Relaxed surfaces of TiHfN4Zn2 (Pc)

Miller indices refer to the conventional cell with roughly a = 5.2 Å, b = 6.4 Å, c = 5.5 Å, beta = 90.2°. A slab's termination, or an adsorbate's site, needn't be the most stable one. Unless it was free, the lattice is the bulk crystal's, which may come from another functional.

A (102) slab (10 Hf, 40 N, 10 Ti and 20 Zn atoms), relaxed in r2SCAN with the first 24 atoms held:
80
Lattice="6.3528 0 0 0 11.8448 0 0 0 25.6461" pbc="T T F"
N 2.308 0.035 10.801
N 4.045 5.958 10.801
N 0.726 5.915 10.893
N 5.627 11.837 10.893
Zn 2.337 2.982 12.335
Zn 4.016 8.904 12.335
Zn 5.587 2.932 12.397
Zn 0.766 8.854 12.397
N 0.777 1.603 12.668
N 3.964 1.646 12.696
N 5.576 7.525 12.668
N 2.389 7.569 12.696
Hf 2.358 0.054 12.938
Ti 0.761 5.839 12.94
Hf 3.995 5.976 12.938
Ti 5.592 11.761 12.94
N 2.308 4.692 13.219
N 4.045 10.614 13.219
N 5.627 4.649 13.311
N 0.726 10.571 13.311
Zn 0.766 1.666 14.814
Zn 4.016 1.716 14.753
Zn 2.337 7.638 14.753
Zn 5.587 7.588 14.814
Zn 5.494 5.4 7.807
Zn 2.284 5.46 7.793
Zn 0.859 11.323 7.807
Zn 4.069 11.383 7.793
N 0.718 4.151 7.895
N 3.901 4.231 7.873
N 5.635 10.073 7.895
N 2.452 10.153 7.873
Hf 2.411 2.693 8.192
Hf 3.941 8.615 8.192
N 0.735 1.337 8.276
N 4.06 1.375 8.28
Ti 5.666 2.577 8.309
N 2.293 7.297 8.28
N 5.618 7.259 8.276
Ti 0.687 8.499 8.309
Zn 0.781 4.22 10.033
Zn 4.001 4.254 9.971
Zn 5.572 10.143 10.033
Zn 2.352 10.176 9.971
N 5.597 2.849 10.227
N 2.401 2.903 10.231
N 0.756 8.772 10.227
N 3.952 8.826 10.231
Hf 3.988 1.277 10.587
Hf 2.365 7.199 10.587
Ti 0.754 1.196 10.675
Ti 5.599 7.119 10.675
N 5.567 0.371 14.906
N 0.786 6.293 14.906
N 2.39 0.405 15.026
N 3.963 6.328 15.026
Hf 2.36 4.811 15.435
Hf 3.993 10.733 15.435
Ti 5.587 4.673 15.483
Ti 0.765 10.595 15.483
N 4.023 3.44 15.643
N 2.33 9.363 15.643
N 0.73 3.409 15.651
N 5.623 9.331 15.651
N 5.599 4.988 17.417
N 0.754 10.91 17.417
N 2.408 5.013 17.548
N 3.944 10.935 17.548
Zn 2.338 0.375 17.567
Ti 0.756 3.218 17.634
Zn 4.015 6.297 17.567
Ti 5.596 9.14 17.634
Hf 3.953 3.349 17.715
Hf 2.4 9.271 17.715
Zn 5.531 0.31 17.794
Zn 0.822 6.232 17.794
N 2.289 2.202 18.007
N 4.064 8.124 18.007
N 5.621 2.18 18.086
N 0.731 8.103 18.086

A (010) slab (4 Hf, 16 N, 4 Ti and 8 Zn atoms), relaxed in r2SCAN:
32
Lattice="5.2466 0 0 -0.0191 5.4578 0 0 0 26.2534" pbc="T T F"
Zn 2.67 0.158 7.36
N 4.261 1.129 7.486
N 1.277 4.337 7.606
Ti 0.083 2.679 7.832
Hf 0.011 0.003 8.974
N 1.212 1.788 9.13
Zn 2.341 3.45 9.126
N 4.243 3.583 9.087
Zn 2.294 0.8 10.789
N 4.214 0.825 10.78
N 1.245 4.514 10.786
Hf 5.197 2.741 10.862
Ti 5.101 0.038 12.262
N 1.24 1.762 12.294
Zn 2.262 3.645 12.394
N 4.205 3.687 12.425
N 4.215 0.958 13.829
Zn 2.271 0.916 13.86
Ti 5.091 2.767 13.991
N 1.23 4.491 13.959
Hf 5.207 0.012 15.392
N 1.254 1.785 15.468
Zn 2.285 3.529 15.465
N 4.205 3.554 15.474
Zn 2.35 0.722 17.128
N 1.202 4.517 17.123
N 4.252 0.854 17.166
Hf 0.002 2.731 17.28
Ti 0.074 5.408 18.422
N 1.287 1.608 18.647
N 4.252 3.858 18.768
Zn 2.66 2.887 18.894

A (101) slab (6 Hf, 24 N, 6 Ti and 12 Zn atoms), relaxed in r2SCAN with the first 16 atoms held:
48
Lattice="6.3528 0 0 0 7.5839 0 0 0 24.9871" pbc="T T F"
N 5.627 4.302 11.35
N 2.308 4.372 11.276
Ti 0.761 5.548 11.377
Hf 3.995 5.679 11.419
N 5.576 7.233 11.657
N 2.389 7.266 11.698
Zn 0.766 0.995 11.823
Zn 4.016 1.062 11.781
N 0.726 2.332 13.237
N 4.045 2.401 13.164
Ti 5.592 3.577 13.265
Hf 2.358 3.708 13.307
N 0.777 5.263 13.544
N 3.964 5.295 13.585
Zn 5.587 6.609 13.711
Zn 2.337 6.676 13.669
N 2.286 0.836 7.551
N 5.631 0.744 7.655
Hf 3.957 2.054 7.756
Ti 0.762 1.939 7.866
N 2.428 3.637 7.937
N 5.606 3.577 7.916
Zn 0.827 4.762 8.186
Zn 4.04 4.816 8.163
N 0.724 6.236 9.444
N 4.034 6.304 9.354
Ti 5.577 7.508 9.371
Hf 2.354 7.562 9.431
N 0.787 1.613 9.805
N 3.966 1.641 9.799
Zn 2.373 3.015 9.931
Zn 5.577 2.97 9.957
N 2.312 0.398 15.086
N 5.631 0.365 15.098
Ti 0.752 1.625 15.119
Hf 3.99 1.72 15.151
N 2.388 3.32 15.49
N 5.584 3.261 15.454
Zn 4.023 4.72 15.626
Zn 0.759 4.642 15.682
Ti 5.597 7.183 16.935
N 0.73 6.058 16.979
N 4.061 6.102 16.952
Hf 2.382 7.296 17.033
N 0.793 1.331 17.334
N 3.927 1.359 17.387
Zn 5.557 2.424 17.412
Zn 2.339 2.555 17.357

A (12-1) slab (10 Hf, 40 N, 10 Ti and 20 Zn atoms), relaxed in r2SCAN with the first 21 atoms held:
80
Lattice="7.5574 0 0 0.2992 9.8886 0 0 0 25.7518" pbc="T T F"
N 3.808 6.458 10.949
N 5.849 8.977 10.902
Zn 4.144 2.073 12.397
Zn 0.56 7.114 12.412
Zn 2.525 9.55 12.368
Zn 6.108 4.603 12.466
N 0.447 9.141 12.726
N 2.151 1.714 12.766
N 4.116 4.177 12.755
N 6.04 6.691 12.752
Ti 5.828 8.978 12.841
Hf 7.529 1.465 12.933
Ti 3.863 6.549 12.893
Hf 1.936 3.969 12.971
N 3.885 8.458 13.232
N 5.473 0.987 13.27
N 1.921 6.074 13.336
N 7.437 3.554 13.383
Zn 4.19 4.21 14.846
Zn 6.154 6.646 14.803
Zn 0.515 9.058 14.831
Zn 6.12 0.627 7.765
Zn 0.552 3.058 7.831
Zn 2.539 5.48 7.831
Zn 4.488 7.983 7.811
N 4.183 0.136 7.903
N 6.126 2.636 7.927
N 0.547 5.044 7.899
N 2.535 7.5 7.898
N 7.826 9.304 8.097
Hf 0.318 7.23 8.17
Hf 2.293 9.752 8.208
N 2.047 1.961 8.294
Ti 3.965 2.301 8.334
N 3.972 4.309 8.327
Ti 5.907 4.714 8.312
N 5.828 6.717 8.302
Zn 4.209 0.085 10.013
Zn 6.207 2.523 10.018
Zn 0.579 5.025 10.021
Zn 2.529 7.513 10.039
N 4.147 2.14 10.245
N 6.102 4.615 10.244
N 0.488 7.144 10.245
N 2.45 9.58 10.258
Ti 1.886 1.928 10.609
Hf 3.865 4.399 10.613
Hf 5.821 6.899 10.623
N 7.575 1.394 10.701
N 1.865 3.835 10.742
Ti 7.786 9.344 10.698
N 4.118 6.232 14.946
N 6.106 8.683 14.916
N 0.222 1.216 15.011
N 2.164 3.76 15.077
Zn 2.143 1.72 15.179
Hf 5.651 1.01 15.5
Ti 7.504 3.616 15.483
Ti 1.978 6.021 15.47
Hf 3.995 8.391 15.462
N 3.576 0.608 15.731
N 5.57 3.14 15.681
N 7.51 5.57 15.676
N 1.874 7.987 15.678
N 0.188 3.353 17.434
N 2.159 5.818 17.447
Zn 2.196 3.777 17.454
N 5.774 0.892 17.618
Ti 5.413 3.178 17.647
N 4.121 8.236 17.596
Ti 3.501 0.775 17.687
Zn 0.182 1.355 17.817
Hf 7.427 5.611 17.761
Zn 4.135 6.23 17.805
Hf 1.853 8.154 17.762
N 3.619 2.632 17.942
Zn 6.053 8.762 17.968
N 1.719 0.282 18.092
N 5.503 4.985 18.132
N 7.507 7.59 18.242
